Relaxed structures from a DFT study of In on Si's site at the Si core of the basal 30° Shockley partial in SiC (P63mc)

They can include metastable forms and reference structures, such as a clean host or a free molecule. Learned potentials proposed many of the starting structures, and made any amorphous part.

The defect in the dipole's cell (C448InSi447, net moment 1 μB), relaxed in r2SCAN:
896
Lattice="19.1785 -20.1684 -0.681 18.2296 20.1684 0.7312 0 0 12.3107" pbc="T T T"
C 20.694 -0.314 0.022
Si 11.867 0.266 0.049
Si 17.14 0.312 0.038
Si 20.809 -2.203 0.141
C 15.391 -0.329 0.092
C 17.276 -17.956 0.186
Si 20.838 -17.332 0.192
C 20.889 -15.441 0.246
C 20.892 -5.357 0.247
Si 19.101 -4.73 0.234
C 19.044 -2.835 0.164
C 24.399 -2.843 0.198
Si 15.488 -2.218 0.197
Si 26.17 -2.175 0.212
C 15.556 -15.432 0.28
Si 19.116 -14.808 0.256
C 19.142 -12.913 0.288
C 24.502 -12.927 0.314
Si 15.587 -12.285 0.323
Si 20.926 -12.29 0.29
C 15.593 -10.401 0.324
C 20.932 -10.399 0.303
Si 17.37 -9.771 0.302
Si 22.713 -9.765 0.325
C 17.361 -7.878 0.286
C 22.704 -7.866 0.32
Si 15.582 -7.259 0.3
Si 20.916 -7.247 0.287
C 15.56 -5.374 0.274
Si 13.78 -4.754 0.314
Si 24.456 -4.72 0.285
C 13.739 -2.861 0.278
Si 10.249 -2.316 0.338
C 13.808 -12.899 0.363
C 10.258 -10.384 0.428
C 26.288 -10.406 0.385
Si 12.038 -9.77 0.376
C 12.033 -7.888 0.357
Si 10.253 -7.282 0.418
Si 26.283 -7.217 0.393
C 10.249 -5.411 0.423
C 26.275 -5.306 0.361
Si 28.07 -9.771 0.451
C 28.066 -7.86 0.477
Si 8.479 -4.782 0.496
Si 29.897 -4.715 0.548
C 8.486 -2.905 0.536
C 31.677 -5.357 0.595
C 29.95 -2.829 0.614
Si 4.999 -2.22 0.649
Si 8.667 0.249 0.592
C 3.221 -2.844 0.664
Si 31.762 -2.197 0.689
C 5.076 -0.326 0.748
C 31.922 -0.302 0.844
Si 3.328 0.313 0.775
Si 35.432 0.321 0.833
Si 30.194 0.336 0.875
C 3.428 2.203 0.871
Si 7.051 2.788 0.937
C 8.848 2.115 0.99
C 30.214 2.24 1.011
Si 33.746 2.847 0.953
C 7.091 4.685 0.996
Si 5.304 5.338 0.963
Si 7.112 7.859 1.041
Si 28.496 2.995 1.135
Si 10.698 5.297 1.123
Si 32.021 5.379 1.065
C 10.69 7.211 1.125
C 28.5 4.851 1.177
Si 26.711 5.432 1.244
C 26.71 7.308 1.236
Si 12.473 7.852 1.207
Si 28.49 7.912 1.175
C 12.465 9.752 1.216
Si 24.926 10.404 1.23
C 24.928 12.284 1.224
Si 12.474 12.918 1.247
C 24.996 2.255 1.322
C 12.497 4.684 1.26
C 23.178 4.757 1.328
Si 16.076 5.35 1.331
Si 21.401 5.375 1.348
C 16.052 7.246 1.286
C 21.382 7.267 1.313
Si 17.828 7.877 1.307
Si 23.151 7.903 1.288
C 17.818 9.766 1.294
C 23.148 9.782 1.269
Si 14.249 10.388 1.262
Si 19.597 10.4 1.294
C 14.255 12.288 1.281
C 19.604 12.293 1.3
Si 17.828 12.915 1.308
Si 23.158 12.911 1.271
C 17.854 14.805 1.338
C 23.174 14.794 1.301
Si 16.083 15.438 1.336
Si 21.411 15.432 1.336
C 14.339 2.191 1.427
C 19.702 2.216 1.437
Si 12.523 2.787 1.357
Si 17.915 2.838 1.433
Si 23.219 2.867 1.38
C 17.864 4.727 1.363
C 16.136 17.333 1.396
Si 17.926 17.964 1.414
Si 19.797 0.32 1.546
Si 25.036 0.351 1.468
C 18.011 19.859 1.492
C 18.052 -0.322 1.582
C 23.31 -0.302 1.56
Si 14.449 0.299 1.605
C 19.935 -17.958 1.716
Si 18.172 -17.327 1.734
C 16.389 -2.846 1.736
C 21.716 -2.828 1.706
Si 18.144 -2.21 1.692
Si 23.486 -2.191 1.7
C 12.661 -0.35 1.697
C 18.219 -15.438 1.789
Si 16.45 -14.803 1.819
Si 21.794 -14.815 1.795
C 21.82 -12.916 1.827
Si 18.253 -12.289 1.832
C 18.26 -10.401 1.84
Si 20.039 -9.768 1.839
C 14.695 -7.878 1.848
C 20.029 -7.873 1.828
Si 18.247 -7.253 1.819
C 18.222 -5.365 1.784
C 23.573 -5.349 1.83
Si 16.439 -4.738 1.796
Si 21.775 -4.723 1.782
C 27.188 -2.734 1.827
Si 12.826 -2.233 1.81
C 16.473 -12.911 1.852
Si 12.927 -12.268 1.913
Si 23.607 -12.295 1.85
C 12.929 -10.392 1.906
C 23.609 -10.398 1.87
Si 14.704 -9.768 1.866
Si 25.393 -9.763 1.915
C 25.386 -7.852 1.922
Si 12.913 -7.263 1.884
Si 23.593 -7.239 1.867
C 12.893 -5.377 1.869
Si 11.113 -4.756 1.945
Si 27.183 -4.665 1.909
Si 9.364 -9.769 1.976
C 9.362 -7.894 1.963
Si 7.589 -7.273 2.023
Si 28.963 -7.231 2.035
C 7.598 -5.398 2.046
C 11.066 -2.83 1.952
C 28.97 -5.327 2.052
Si 5.838 -4.748 2.105
Si 7.665 -2.257 2.117
Si 29.033 -2.173 2.126
Si 32.584 -4.725 2.157
C 5.877 -2.855 2.163
C 32.639 -2.829 2.225
Si 2.35 -2.208 2.214
C 7.828 -0.366 2.195
Si 34.438 -2.202 2.263
C 2.424 -0.313 2.291
Si 0.673 0.32 2.313
Si 6.027 0.288 2.276
C 29.231 -0.284 2.394
C 34.538 -0.306 2.365
Si 32.784 0.331 2.397
C 6.127 2.175 2.444
Si 4.346 2.82 2.428
Si 27.593 0.551 2.495
C 32.853 2.222 2.489
C 4.396 4.713 2.486
Si 9.781 2.728 2.62
Si 31.1 2.864 2.553
C 9.791 4.646 2.626
C 31.13 4.754 2.61
Si 8.001 5.309 2.559
C 8.008 7.221 2.585
C 27.611 2.371 2.7
Si 29.377 5.434 2.698
C 29.381 7.308 2.708
Si 9.793 7.848 2.653
C 9.787 9.753 2.68
Si 11.569 10.39 2.746
Si 25.838 2.925 2.831
C 25.826 4.796 2.803
Si 13.395 5.329 2.801
Si 24.051 5.401 2.85
C 13.375 7.231 2.762
C 24.043 7.286 2.824
Si 15.154 7.866 2.812
Si 20.492 7.886 2.849
Si 25.817 7.909 2.78
C 15.144 9.759 2.808
C 20.486 9.772 2.832
C 25.815 9.782 2.761
Si 16.926 10.394 2.83
Si 22.261 10.406 2.812
C 11.569 12.298 2.771
C 16.933 12.291 2.842
C 22.267 12.293 2.812
Si 15.154 12.914 2.83
Si 20.496 12.916 2.84
C 11.606 2.137 2.899
C 22.351 2.231 2.941
C 15.19 4.714 2.871
C 20.525 4.738 2.9
Si 18.744 5.362 2.895
C 18.72 7.256 2.853
C 15.18 14.806 2.86
C 20.517 14.803 2.869
Si 18.75 15.436 2.886
C 18.798 17.33 2.943
C 26.026 -0.26 3.037
C 17.035 2.207 2.982
Si 15.238 2.825 2.954
Si 20.572 2.849 2.961
C 15.4 -0.333 3.136
C 20.683 -0.312 3.109
Si 17.145 0.311 3.096
Si 22.425 0.334 3.068
C 19.042 -2.835 3.246
Si 20.805 -2.2 3.223
C 17.276 -17.955 3.263
Si 20.84 -17.332 3.267
C 20.891 -15.441 3.323
Si 19.117 -14.807 3.333
C 15.561 -5.374 3.349
C 20.891 -5.356 3.328
Si 19.1 -4.73 3.313
C 13.74 -2.865 3.335
C 24.436 -2.795 3.273
Si 15.488 -2.221 3.262
Si 26.223 -2.136 3.298
Si 11.79 0.256 3.298
C 15.558 -15.431 3.357
C 13.81 -12.9 3.439
C 19.143 -12.912 3.366
C 24.5 -12.924 3.391
Si 15.588 -12.285 3.398
Si 20.926 -12.29 3.368
C 15.593 -10.401 3.399
C 20.932 -10.399 3.381
Si 17.37 -9.771 3.379
Si 22.713 -9.766 3.404
C 12.033 -7.889 3.434
C 17.361 -7.878 3.363
C 22.702 -7.867 3.401
Si 15.582 -7.259 3.378
Si 20.916 -7.247 3.366
C 26.277 -5.306 3.441
Si 13.781 -4.756 3.386
Si 24.471 -4.698 3.362
C 10.256 -10.383 3.506
C 26.287 -10.406 3.463
Si 12.037 -9.77 3.451
Si 28.07 -9.771 3.529
Si 10.252 -7.283 3.486
Si 26.282 -7.216 3.472
C 10.247 -5.413 3.493
C 28.065 -7.86 3.555
Si 8.476 -4.788 3.585
Si 29.889 -4.7 3.621
C 8.474 -2.915 3.647
Si 10.228 -2.315 3.599
C 31.67 -5.35 3.672
C 3.222 -2.843 3.735
C 29.928 -2.796 3.682
Si 5.001 -2.22 3.719
Si 31.746 -2.189 3.763
C 5.086 -0.326 3.791
Si 3.333 0.313 3.832
Si 8.594 0.264 3.841
C 31.851 -0.291 3.912
Si 35.434 0.323 3.91
C 3.431 2.203 3.946
Si 30.095 0.361 3.981
Si 7.037 2.803 4.022
Si 33.746 2.85 4.031
Si 5.301 5.343 4.042
C 8.813 2.139 4.086
C 30.203 2.246 4.096
C 7.083 4.695 4.075
Si 32.024 5.378 4.141
Si 7.111 7.859 4.119
C 10.217 -0.505 4.161
Si 28.476 2.937 4.23
C 28.487 4.809 4.244
Si 10.7 5.297 4.197
C 10.691 7.211 4.201
C 12.503 4.689 4.332
Si 26.712 5.42 4.323
C 26.71 7.299 4.312
Si 12.473 7.852 4.284
Si 28.488 7.914 4.252
C 12.465 9.752 4.294
C 23.149 9.779 4.345
Si 14.248 10.39 4.34
Si 24.926 10.403 4.306
C 24.929 12.285 4.301
Si 12.471 12.922 4.324
Si 23.159 12.911 4.346
C 24.993 2.262 4.402
Si 12.536 2.797 4.428
C 17.863 4.726 4.441
C 23.181 4.756 4.406
Si 16.075 5.349 4.409
Si 21.403 5.375 4.425
C 16.051 7.245 4.364
C 21.383 7.267 4.39
Si 17.827 7.877 4.385
Si 23.153 7.899 4.365
C 17.818 9.766 4.371
Si 19.596 10.4 4.372
C 14.252 12.291 4.359
C 19.604 12.293 4.378
Si 17.828 12.915 4.386
C 17.854 14.804 4.416
C 23.175 14.794 4.374
Si 16.083 15.437 4.414
Si 21.411 15.432 4.411
Si 25.09 0.37 4.535
C 14.356 2.192 4.498
C 19.7 2.216 4.516
Si 17.912 2.836 4.512
Si 23.218 2.868 4.457
C 16.138 17.332 4.473
Si 17.927 17.964 4.492
C 23.348 -0.291 4.608
Si 19.787 0.32 4.627
C 18.012 19.859 4.571
C 18.033 -0.32 4.664
Si 14.534 0.298 4.667
C 19.939 -17.959 4.793
Si 18.174 -17.327 4.809
C 16.378 -2.842 4.816
C 21.726 -2.822 4.779
Si 18.137 -2.209 4.771
Si 23.497 -2.178 4.775
C 12.845 -0.365 4.753
C 18.22 -15.437 4.866
Si 16.452 -14.801 4.896
Si 21.791 -14.811 4.873
C 16.474 -12.909 4.929
C 21.818 -12.914 4.905
Si 18.254 -12.288 4.91
Si 23.607 -12.295 4.929
C 18.26 -10.4 4.917
C 23.61 -10.398 4.949
Si 14.708 -9.774 4.944
Si 20.038 -9.768 4.917
C 14.705 -7.891 4.925
C 20.028 -7.872 4.906
Si 18.244 -7.252 4.897
Si 23.595 -7.233 4.941
C 12.927 -5.416 4.946
C 18.219 -5.364 4.863
C 23.578 -5.338 4.901
Si 16.433 -4.736 4.874
Si 21.779 -4.718 4.858
C 27.192 -2.734 4.908
Si 12.872 -2.26 4.884
Si 12.927 -12.27 4.988
C 12.929 -10.392 4.983
Si 25.393 -9.762 4.993
C 9.364 -7.886 5.041
C 25.386 -7.85 5.001
Si 12.93 -7.283 4.962
Si 11.153 -4.835 5.019
Si 27.185 -4.662 4.987
C 11.166 -3.006 5.022
Si 9.365 -9.765 5.053
Si 7.588 -7.274 5.102
Si 28.964 -7.227 5.111
C 7.59 -5.402 5.126
C 28.971 -5.322 5.127
Si 5.829 -4.754 5.183
Si 32.583 -4.723 5.232
C 5.844 -2.868 5.242
Si 7.602 -2.25 5.199
Si 29.019 -2.149 5.217
C 32.637 -2.827 5.293
Si 2.358 -2.208 5.291
Si 34.436 -2.201 5.335
C 7.615 -0.356 5.296
C 2.445 -0.313 5.367
C 34.529 -0.305 5.428
Si 0.684 0.319 5.388
Si 5.93 0.304 5.367
C 29.156 -0.258 5.495
Si 32.774 0.334 5.455
C 6.102 2.189 5.524
Si 4.335 2.832 5.508
C 32.851 2.224 5.561
Si 31.1 2.868 5.63
C 4.39 4.721 5.564
Si 8.003 5.31 5.636
Si 9.8 2.741 5.688
C 9.797 4.653 5.703
C 31.13 4.756 5.685
C 8.008 7.221 5.663
Si 9.793 7.848 5.731
C 27.59 2.375 5.78
Si 29.374 5.427 5.762
C 13.374 7.229 5.84
C 29.379 7.302 5.777
C 9.787 9.753 5.758
C 25.816 9.783 5.837
Si 11.569 10.391 5.823
C 11.569 12.299 5.849
C 10.243 -0.514 5.901
Si 25.835 2.932 5.91
C 25.822 4.801 5.883
Si 13.393 5.326 5.882
Si 24.05 5.403 5.929
C 18.721 7.256 5.93
C 24.042 7.287 5.902
Si 15.153 7.865 5.89
Si 20.494 7.886 5.927
Si 25.818 7.908 5.857
C 15.143 9.759 5.885
C 20.486 9.772 5.909
Si 16.925 10.394 5.907
Si 22.262 10.405 5.889
C 16.932 12.291 5.92
C 22.269 12.294 5.889
Si 15.153 12.915 5.907
Si 20.496 12.916 5.917
C 15.179 14.807 5.936
C 20.52 14.803 5.947
C 11.637 2.155 5.958
C 22.357 2.231 6.019
Si 15.233 2.824 6.035
Si 20.575 2.848 6.038
C 15.188 4.713 5.951
C 20.527 4.737 5.976
Si 18.745 5.362 5.972
Si 18.752 15.437 5.963
C 18.803 17.331 6.019
C 25.944 -0.283 6.074
Si 22.449 0.336 6.132
Si 27.588 0.556 6.147
C 17.032 2.207 6.063
C 15.39 -0.329 6.247
C 20.7 -0.311 6.178
Si 11.867 0.266 6.205
Si 17.138 0.312 6.193
C 17.276 -17.954 6.337
Si 20.839 -17.331 6.347
C 19.047 -2.834 6.32
Si 20.812 -2.2 6.298
C 15.558 -15.43 6.432
C 20.89 -15.441 6.401
Si 19.116 -14.807 6.411
C 19.142 -12.912 6.444
Si 20.927 -12.289 6.446
C 17.361 -7.878 6.442
Si 20.916 -7.245 6.443
C 15.56 -5.374 6.43
C 20.893 -5.354 6.404
Si 19.102 -4.729 6.389
Si 24.47 -4.698 6.441
C 13.739 -2.861 6.434
C 24.428 -2.801 6.352
Si 15.487 -2.218 6.353
Si 26.206 -2.14 6.367
C 13.809 -12.898 6.515
C 24.502 -12.927 6.469
Si 15.588 -12.284 6.477
C 15.593 -10.401 6.48
C 20.932 -10.398 6.459
C 26.288 -10.405 6.541
Si 12.037 -9.769 6.53
Si 17.37 -9.77 6.458
Si 22.714 -9.764 6.481
C 12.033 -7.888 6.512
C 22.704 -7.863 6.477
Si 15.582 -7.259 6.455
C 26.278 -5.301 6.52
Si 13.78 -4.754 6.469
Si 10.249 -2.316 6.494
C 10.257 -10.383 6.581
Si 28.07 -9.77 6.606
C 28.065 -7.858 6.631
Si 10.252 -7.282 6.574
Si 26.283 -7.214 6.55
C 10.249 -5.411 6.578
C 31.673 -5.351 6.748
Si 8.479 -4.782 6.652
Si 29.895 -4.7 6.695
C 8.486 -2.905 6.691
C 29.941 -2.801 6.749
Si 8.667 0.249 6.747
C 3.221 -2.844 6.819
Si 4.999 -2.22 6.805
Si 31.758 -2.192 6.836
C 5.076 -0.326 6.903
Si 3.329 0.313 6.93
C 31.888 -0.295 6.975
Si 30.15 0.348 7.047
Si 35.434 0.323 6.978
C 3.428 2.203 7.026
C 8.848 2.115 7.145
Si 7.051 2.788 7.093
Si 33.747 2.851 7.104
Si 5.304 5.338 7.119
C 30.207 2.247 7.17
C 7.091 4.685 7.151
Si 32.024 5.381 7.217
Si 7.112 7.859 7.196
Si 28.485 2.978 7.297
C 28.494 4.834 7.316
Si 10.698 5.297 7.279
C 10.69 7.211 7.28
Si 28.489 7.914 7.326
C 12.497 4.684 7.416
Si 26.712 5.424 7.401
C 16.052 7.246 7.441
C 26.71 7.302 7.39
Si 12.472 7.852 7.362
Si 23.154 7.899 7.443
C 12.465 9.753 7.371
C 17.818 9.766 7.449
C 23.149 9.779 7.423
Si 14.249 10.389 7.417
Si 19.597 10.4 7.449
Si 24.926 10.403 7.384
C 14.253 12.29 7.436
C 24.928 12.284 7.379
Si 12.472 12.922 7.402
Si 23.158 12.911 7.426
C 24.999 2.254 7.484
Si 12.523 2.787 7.512
Si 23.221 2.867 7.539
C 17.864 4.727 7.518
C 23.182 4.755 7.485
Si 16.076 5.35 7.486
Si 21.404 5.374 7.504
C 21.384 7.266 7.468
Si 17.828 7.877 7.462
C 19.604 12.293 7.455
Si 17.828 12.915 7.463
C 17.854 14.805 7.492
C 23.174 14.793 7.456
Si 16.083 15.438 7.49
Si 21.411 15.432 7.491
C 16.138 17.333 7.546
Si 25.072 0.356 7.62
C 14.339 2.191 7.582
C 19.702 2.217 7.591
Si 17.915 2.838 7.588
Si 17.927 17.964 7.566
C 18.013 19.86 7.641
C 18.051 -0.321 7.736
C 23.339 -0.296 7.699
Si 19.796 0.321 7.698
Si 18.144 -2.21 7.847
Si 14.448 0.3 7.76
C 19.935 -17.958 7.87
Si 18.171 -17.327 7.887
C 18.218 -15.438 7.944
C 18.222 -5.365 7.939
Si 21.779 -4.719 7.937
C 16.389 -2.845 7.891
C 21.726 -2.823 7.859
Si 23.498 -2.182 7.858
C 12.66 -0.35 7.853
Si 16.45 -14.803 7.974
Si 21.794 -14.815 7.95
C 16.473 -12.91 8.007
C 21.82 -12.916 7.983
Si 18.253 -12.289 7.988
Si 23.607 -12.295 8.005
C 18.26 -10.401 7.995
C 23.61 -10.398 8.025
Si 14.704 -9.767 8.022
Si 20.038 -9.768 7.994
C 14.695 -7.877 8.003
C 20.028 -7.873 7.982
Si 12.913 -7.263 8.039
Si 18.246 -7.252 7.974
Si 23.596 -7.232 8.02
C 12.893 -5.377 8.024
C 23.579 -5.336 7.981
Si 16.438 -4.738 7.951
C 27.208 -2.72 7.982
Si 12.826 -2.233 7.965
Si 12.929 -12.266 8.065
C 12.93 -10.39 8.061
Si 9.364 -9.77 8.13
Si 25.393 -9.761 8.07
C 9.362 -7.894 8.118
C 25.387 -7.849 8.078
Si 11.113 -4.756 8.1
Si 27.191 -4.656 8.064
C 11.065 -2.83 8.108
Si 7.589 -7.273 8.178
Si 28.965 -7.228 8.187
C 7.598 -5.398 8.201
C 28.975 -5.325 8.201
Si 5.838 -4.748 8.261
Si 32.585 -4.725 8.309
C 5.876 -2.855 8.318
Si 7.665 -2.257 8.273
Si 29.06 -2.164 8.295
C 32.643 -2.828 8.369
Si 2.35 -2.208 8.369
Si 34.441 -2.2 8.411
C 7.827 -0.366 8.351
C 2.424 -0.313 8.445
Si 6.027 0.288 8.432
C 34.548 -0.305 8.501
Si 0.673 0.32 8.465
Si 32.798 0.334 8.528
Si 27.649 0.555 8.521
C 29.294 -0.294 8.593
C 6.127 2.175 8.599
C 32.857 2.225 8.635
Si 4.346 2.82 8.583
C 4.396 4.713 8.641
Si 31.104 2.87 8.709
Si 8.001 5.309 8.714
C 8.008 7.221 8.74
Si 9.781 2.728 8.776
C 9.791 4.646 8.781
C 31.132 4.76 8.76
Si 29.381 5.443 8.838
Si 9.793 7.849 8.809
C 9.787 9.754 8.835
C 27.629 2.379 8.866
C 13.375 7.231 8.917
C 29.383 7.315 8.852
Si 25.818 7.909 8.935
C 25.815 9.782 8.915
Si 11.57 10.391 8.901
C 11.57 12.298 8.926
Si 25.854 2.918 8.995
C 15.19 4.714 9.026
C 25.829 4.793 8.962
Si 13.395 5.329 8.957
Si 18.744 5.362 9.049
Si 24.055 5.399 9.008
C 18.72 7.256 9.008
C 24.043 7.285 8.98
Si 15.154 7.866 8.967
Si 20.493 7.886 9.004
C 15.144 9.758 8.962
C 20.486 9.772 8.986
Si 16.926 10.394 8.985
Si 22.261 10.406 8.966
C 16.933 12.291 8.997
C 22.267 12.293 8.967
Si 15.154 12.914 8.985
Si 20.495 12.916 8.994
C 15.182 14.806 9.014
C 20.517 14.803 9.024
Si 18.75 15.436 9.041
C 11.606 2.137 9.054
C 17.035 2.207 9.136
C 22.352 2.231 9.096
Si 15.237 2.825 9.11
Si 20.573 2.849 9.116
C 20.525 4.737 9.054
C 18.797 17.331 9.097
C 26.057 -0.243 9.184
Si 17.145 0.311 9.25
Si 22.426 0.335 9.21
C 15.4 -0.333 9.291
C 20.684 -0.312 9.253
C 17.276 -17.956 9.416
Si 20.839 -17.332 9.422
C 19.043 -2.835 9.399
C 24.446 -2.788 9.431
Si 15.488 -2.221 9.417
Si 20.806 -2.2 9.376
C 15.556 -15.432 9.512
C 20.89 -15.442 9.479
Si 19.116 -14.808 9.488
C 19.142 -12.913 9.521
C 24.5 -12.924 9.546
Si 20.926 -12.29 9.523
C 20.931 -10.4 9.536
Si 17.37 -9.771 9.535
C 17.361 -7.878 9.518
Si 15.582 -7.259 9.533
Si 20.916 -7.247 9.52
C 15.561 -5.374 9.504
C 20.891 -5.356 9.48
Si 13.781 -4.756 9.541
Si 19.1 -4.73 9.467
Si 24.477 -4.693 9.518
C 13.74 -2.865 9.49
Si 26.24 -2.121 9.455
Si 11.79 0.256 9.453
C 13.808 -12.898 9.594
Si 15.587 -12.285 9.554
C 15.593 -10.401 9.554
C 26.288 -10.405 9.618
Si 12.038 -9.769 9.607
Si 22.713 -9.766 9.557
C 12.033 -7.888 9.59
C 22.702 -7.867 9.552
Si 10.253 -7.283 9.642
Si 26.285 -7.213 9.627
C 10.247 -5.413 9.648
C 26.282 -5.3 9.595
C 10.257 -10.382 9.661
Si 28.071 -9.77 9.684
C 28.066 -7.858 9.709
Si 8.476 -4.788 9.741
C 31.679 -5.359 9.826
Si 29.901 -4.715 9.771
C 8.474 -2.915 9.802
C 29.957 -2.832 9.824
Si 10.228 -2.315 9.754
C 3.221 -2.843 9.891
Si 5 -2.22 9.874
Si 31.767 -2.189 9.913
C 5.085 -0.326 9.946
C 31.93 -0.294 10.045
Si 3.332 0.313 9.987
Si 8.594 0.264 9.997
Si 30.191 0.346 10.112
Si 35.434 0.322 10.061
C 3.43 2.203 10.101
C 8.812 2.139 10.242
C 30.221 2.247 10.248
Si 7.037 2.803 10.178
Si 33.747 2.848 10.183
C 7.083 4.695 10.23
Si 5.301 5.343 10.197
C 10.217 -0.505 10.317
Si 32.022 5.38 10.296
Si 7.111 7.859 10.274
Si 28.498 2.983 10.372
C 28.503 4.848 10.38
Si 10.7 5.297 10.353
C 10.691 7.211 10.356
Si 12.473 7.852 10.439
Si 28.49 7.914 10.405
C 12.465 9.752 10.449
C 12.503 4.689 10.487
Si 26.715 5.429 10.477
C 16.052 7.245 10.519
C 21.382 7.267 10.545
C 26.71 7.307 10.466
Si 17.827 7.876 10.54
Si 23.151 7.903 10.519
C 17.818 9.766 10.527
C 23.149 9.782 10.499
Si 14.25 10.388 10.495
Si 19.597 10.4 10.527
Si 24.926 10.404 10.461
C 14.256 12.288 10.514
C 19.604 12.293 10.533
C 24.929 12.285 10.456
Si 12.475 12.918 10.48
Si 17.828 12.915 10.541
Si 23.159 12.911 10.501
C 23.174 14.794 10.529
C 24.995 2.258 10.563
Si 12.537 2.797 10.583
Si 23.221 2.868 10.614
C 17.863 4.726 10.596
C 23.179 4.757 10.562
Si 16.075 5.349 10.564
Si 21.402 5.375 10.58
C 17.854 14.805 10.571
Si 16.083 15.438 10.568
Si 21.411 15.433 10.567
C 16.137 17.334 10.627
Si 17.927 17.964 10.646
C 23.32 -0.297 10.748
Si 25.059 0.357 10.687
C 14.356 2.192 10.654
C 19.7 2.216 10.67
Si 17.912 2.836 10.667
C 18.012 19.859 10.724
C 18.034 -0.32 10.817
Si 14.534 0.298 10.822
Si 19.789 0.32 10.778
C 19.938 -17.96 10.949
C 21.722 -2.826 10.931
Si 18.138 -2.209 10.925
Si 23.492 -2.185 10.931
C 12.846 -0.365 10.909
Si 18.172 -17.329 10.966
C 18.218 -15.439 11.022
Si 21.791 -14.811 11.029
C 18.219 -5.364 11.017
C 23.575 -5.347 11.05
Si 16.434 -4.737 11.029
Si 21.778 -4.722 11.012
C 16.378 -2.842 10.97
Si 12.872 -2.26 11.039
Si 16.449 -14.804 11.052
C 16.472 -12.91 11.085
C 21.818 -12.914 11.06
Si 12.927 -12.268 11.145
Si 18.253 -12.289 11.066
Si 23.606 -12.295 11.084
C 12.93 -10.391 11.139
C 18.259 -10.401 11.073
C 23.609 -10.398 11.103
Si 14.708 -9.774 11.099
Si 20.038 -9.769 11.072
Si 25.393 -9.762 11.147
C 14.706 -7.891 11.081
C 20.028 -7.873 11.06
Si 12.93 -7.283 11.117
Si 18.245 -7.253 11.052
Si 23.594 -7.238 11.093
C 12.927 -5.416 11.102
Si 27.19 -4.659 11.143
C 27.21 -2.725 11.069
Si 9.366 -9.766 11.209
C 9.365 -7.886 11.197
C 25.387 -7.851 11.154
Si 11.153 -4.835 11.174
C 11.166 -3.006 11.177
Si 7.588 -7.275 11.257
Si 28.965 -7.229 11.266
C 7.59 -5.403 11.281
C 28.976 -5.326 11.283
Si 5.828 -4.754 11.339
Si 32.584 -4.727 11.388
C 5.844 -2.868 11.398
Si 2.357 -2.208 11.447
Si 7.602 -2.25 11.354
Si 29.087 -2.185 11.362
C 32.641 -2.829 11.452
Si 34.44 -2.201 11.493
C 7.615 -0.357 11.451
C 2.442 -0.313 11.523
Si 0.681 0.318 11.544
Si 5.93 0.304 11.523
C 29.447 -0.377 11.608
C 34.545 -0.307 11.589
Si 32.796 0.328 11.613
C 6.102 2.189 11.679
C 32.859 2.221 11.719
Si 4.335 2.832 11.663
C 4.389 4.721 11.719
Si 9.8 2.741 11.843
Si 31.107 2.868 11.783
C 31.131 4.757 11.841
Si 8.003 5.31 11.791
C 8.008 7.221 11.818
C 27.607 2.571 11.922
C 9.797 4.653 11.858
Si 29.377 5.434 11.918
C 29.38 7.308 11.934
Si 9.793 7.848 11.886
C 9.787 9.753 11.913
In 27.611 0.487 11.998
C 25.806 4.831 12.038
Si 13.393 5.326 12.038
C 13.374 7.229 11.995
Si 15.154 7.865 12.046
Si 25.816 7.911 12.012
C 15.144 9.757 12.04
C 25.816 9.785 11.993
Si 11.57 10.39 11.979
Si 22.262 10.406 12.044
C 11.57 12.297 12.004
C 22.269 12.295 12.045
C 10.244 -0.514 12.056
C 11.637 2.155 12.113
Si 25.838 2.966 12.061
C 15.189 4.713 12.107
C 20.526 4.737 12.131
Si 18.744 5.362 12.127
Si 24.042 5.417 12.084
C 18.721 7.256 12.085
C 24.036 7.298 12.057
Si 20.493 7.886 12.082
C 20.486 9.772 12.064
Si 16.926 10.394 12.063
C 16.933 12.29 12.075
Si 15.154 12.914 12.062
Si 20.496 12.917 12.072
C 15.181 14.806 12.092
C 20.519 14.804 12.102
Si 18.751 15.437 12.119
C 17.033 2.207 12.219
C 22.354 2.229 12.173
Si 15.234 2.824 12.19
Si 20.574 2.848 12.193
C 18.801 17.332 12.175
C 25.754 -0.386 12.263
Si 22.44 0.333 12.288
